Na2SiSO6 (R3)

This crystal was modelled from Na2SiTeO6 (R3; itself a constructed crystal) by replacing Te by S.

r2SCAN: meta-GGA DFT (our DFT code), gave the structure
HSE06: hybrid DFT (our DFT code), at the r2SCAN geometry
PBEsol: plane-wave DFT (our DFT code), relaxed for itself

Computing times, on virtual CPUs of a shared AMD EPYC server
Method | k-points | One run
r2SCAN (our DFT code) | 6×6×6 | 33 s on 1 CPU
PBEsol (our DFT code) | 6×6×6 | 21 s on 1 CPU
r2SCAN+D3(BJ) (our DFT code) | 6×6×6 | 20 s on 1 CPU
M11-L (VASP) | 6×6×6 | not given
ωB97X (VASP) | 4×4×4 | not given
HSE06 (our DFT code) | 4×4×4 | 58 s on 1 CPU
RPA@r2SCAN (VASP) | n/a | not given
HSE06+BSE (VASP) | 7×7×7 | not given
One run is the wall time to compute the 10-atom cell from scratch, at fixed geometry with those k-points, plus any analysis of its bands, orbitals and charges, which differs between methods. The time of a method with +BSE in its name includes its semilocal bands and screening, but not the run whose gap it borrows. The RPA's time for a cell covers about twenty starts of its program, on the primitive cell and several k-meshes, which count as one run.

The formation energy's elemental references include the S8 molecule.

The crystal is trigonal (R3). Its primitive cell in fractional coordinates:
a, b, c = 5.878, 5.878, 5.878 Å; α, β, γ = 46.42°, 46.42°, 46.42°
O 0.4058 0.1732 0.8177
O 0.1732 0.8177 0.4058
O 0.8177 0.4058 0.1732
O 0.3022 0.528 0.9353
O 0.528 0.9353 0.3022
O 0.9353 0.3022 0.528
Na 0.0053 0.0053 0.0053
Na 0.7149 0.7149 0.7149
Si 0.5241 0.5241 0.5241
S 0.1957 0.1957 0.1957

Na has 6 O at 2.22 to 2.48 Å; Si has 6 O at 1.77 to 1.80 Å; S has 6 O at 1.67 to 1.70 Å.

At 0 K, r2SCAN finds no imaginary vibration at the zone centre. The RPA's numerical error is about 5 meV per atom in a crystal with a clear gap and 15 in one without, or at times three times that, so it doesn't resolve smaller differences. In RPA@r2SCAN (VASP), at the r2SCAN geometry, this crystal's formation energy from the elements is −1.879 eV/atom.

Property | r2SCAN | HSE06 | PBEsol
Band gap (eV) | 4.92 | 6.23 | 4.11
Formation energy (eV/atom) | −1.842 | n/a | −1.806
Volume per atom (Å³) | 9.73 | n/a | 9.84
Mean static permittivity | 7.6 | n/a | 8.0
Bulk modulus (GPa) | n/a | n/a | 114
Harmonic-mean electron mass (m_e) | 0.628 | n/a | 0.611

In r2SCAN the gap is indirect; the valence edge is mainly O p; the conduction edge is mainly O p, S s, O s and Na s. ωB97X typically makes a semiconductor's gap 4.2 eV too wide. The hybrid ωB97X in the program VASP disagrees on the band gap, giving 11.47 eV. Excitons were added by the Bethe-Salpeter equation (HSE06+BSE, in VASP), on r2SCAN bands moved rigidly to the gap of HSE06. In tests, such excitons' binding energies lay 10 to 90% above those of published calculations. The ions are held still. In a polar crystal their screening weakens the real binding, at times severalfold if it is well under 1 eV. The equation's k-mesh and limited bands can put its refractive index 5% off, or 10% near the absorption edge. HSE06's gap is often 1 to 3 eV too narrow in a wide-gap crystal, and about 1 eV in a thin film, which puts the excitons too low by as much, and an index up to 15% too high. In HSE06+BSE, the lowest direct exciton's binding energy is 1.93 eV, the lowest bright exciton's energy is 5.42 eV and the mean refractive index at 589 nm is 1.73. The binding energy counts from the smallest direct gap, and that exciton is dark or weak.